Relaxed point defects in Te5Ca7As4Cd4 (R-3m)

Each is one defect in a periodic cell, named by the atoms that it adds and removes. Nearby atoms may have rearranged, and its site needn't be the most stable one. Unless it was free, the lattice is the bulk crystal's, which may come from another functional.

One Te vacancy (As28Ca49Cd28Te34), relaxed in r2SCAN+rVV10:
139
Lattice="-2.2154 11.5113 0 13.2922 -15.3485 0 -4.4307 2.5581 -32.6843" pbc="T T T"
Ca 2.216 -3.837 -30.834
Ca 6.646 -3.837 -30.834
Ca 0 0 -30.834
Ca 4.43 0 -30.834
Ca -2.215 3.837 -30.834
Ca 2.215 3.837 -30.834
Ca -4.431 7.674 -30.834
Te 6.646 -6.396 -28.982
Te 4.431 -2.559 -28.982
Te -2.215 1.278 -28.982
Te 2.215 1.279 -28.982
Te -4.431 5.116 -28.983
Te 0 5.116 -28.983
Te -2.216 8.953 -28.983
Ca 6.646 -8.953 -27.127
Ca 4.431 -5.117 -27.127
Ca 2.215 -1.279 -27.128
Ca 6.646 -1.279 -27.128
Ca 0 2.558 -27.127
Ca -2.215 6.395 -27.127
Ca -4.431 10.232 -27.127
As 2.215 -3.837 -25.449
As 6.646 -3.838 -25.45
As 0.001 0 -25.449
As 4.431 0 -25.45
As -2.215 3.837 -25.45
As 2.216 3.837 -25.446
As -4.431 7.674 -25.449
Cd 8.862 -10.233 -24.53
Cd 6.647 -6.395 -24.528
Cd 4.432 -2.558 -24.53
Cd -2.215 1.279 -24.53
Cd 2.216 1.278 -24.528
Cd 0 5.116 -24.528
Cd -2.215 8.953 -24.53
Cd 8.861 -7.673 -22.624
Cd 2.214 -3.837 -22.624
Cd 6.645 -3.837 -22.624
Cd 0 0 -22.624
Cd 4.43 0.001 -22.624
Cd -2.215 3.837 -22.624
Cd 2.215 3.837 -22.62
As 8.863 -10.231 -21.704
As 6.646 -6.395 -21.7
As 4.429 -2.557 -21.704
As -2.216 1.277 -21.704
As 2.216 1.279 -21.7
As -0.001 5.116 -21.7
As -2.215 8.953 -21.701
Ca 6.651 -8.955 -20.032
Ca 4.43 -5.111 -20.032
Ca 8.862 -5.124 -20.026
Ca 2.209 -1.276 -20.026
Ca 6.646 -1.279 -20.041
Ca -0.004 2.555 -20.032
Ca -2.209 6.4 -20.026
Te 8.864 -7.696 -18.166
Te 2.233 -3.823 -18.166
Te 6.648 -3.827 -18.168
Te -0.02 0.009 -18.167
Te 4.438 -0.006 -18.166
Te -2.225 3.834 -18.168
Te 2.215 3.838 -18.182
Ca 8.859 -10.28 -16.305
Ca 6.652 -6.403 -16.341
Ca 4.474 -2.536 -16.305
Ca 8.821 -2.532 -16.306
Ca 2.205 1.279 -16.342
Ca 0.004 5.124 -16.341
Ca -2.215 8.954 -16.34
Te 4.446 -5.104 -14.495
Te 8.856 -5.097 -14.494
Te 2.236 -1.282 -14.495
Te 4.434 2.538 -14.495
Te -0.02 2.563 -14.494
Te -2.228 6.382 -14.495
Ca 11.025 -11.538 -12.673
Ca 6.648 -3.78 -12.673
Ca 4.479 -0.03 -12.672
Ca 8.855 -7.666 -12.645
Ca 0.011 0 -12.644
Ca 2.215 3.837 -12.645
Ca -0.004 7.665 -12.645
As 8.86 -10.237 -10.997
As 6.644 -6.382 -10.994
As 4.436 -2.557 -10.997
As 8.858 -2.555 -10.998
As 2.229 1.273 -10.994
As -0.01 5.107 -10.994
As -2.216 8.952 -10.979
Cd 4.424 -5.117 -10.073
Cd 8.858 -5.111 -10.067
Cd 2.223 -1.279 -10.067
Cd 6.647 -1.279 -10.057
Cd 0.005 2.552 -10.074
Cd 4.434 2.564 -10.073
Cd -2.217 6.388 -10.067
Cd 8.858 -10.23 -8.159
Cd 6.645 -6.393 -8.169
Cd 4.429 -2.561 -8.159
Cd 8.864 -2.557 -8.16
Cd 2.217 1.279 -8.169
Cd -0.002 5.115 -8.169
Cd -2.216 8.954 -8.159
As 11.076 -8.955 -7.241
As 4.429 -5.117 -7.244
As 8.86 -5.114 -7.241
As 2.217 -1.279 -7.241
As 6.646 -1.279 -7.241
As 0.001 2.558 -7.244
As 4.43 2.56 -7.244
Ca 11.078 -11.511 -5.562
Ca 8.86 -7.673 -5.563
Ca 6.646 -3.839 -5.562
Ca 0.001 0.001 -5.563
Ca 4.429 0.001 -5.562
Ca 2.215 3.837 -5.565
Ca 0 7.673 -5.563
Te 8.861 -10.232 -3.709
Te 6.645 -6.395 -3.708
Te 11.077 -6.395 -3.709
Te 4.431 -2.558 -3.709
Te 8.862 -2.558 -3.709
Te 2.215 1.28 -3.708
Te 0.001 5.116 -3.708
Ca 11.077 -8.953 -1.856
Ca 4.431 -5.116 -1.856
Ca 8.862 -5.116 -1.856
Ca 2.215 -1.279 -1.856
Ca 6.646 -1.279 -1.856
Ca 0 2.558 -1.856
Ca 4.431 2.558 -1.856
Te 11.077 -11.511 -0.004
Te 8.861 -7.675 -0.003
Te 6.646 -3.837 -0.003
Te 0 0 -0.003
Te 4.431 0 -0.004
Te 2.215 3.837 -0.002
Te 0 7.674 -0.003
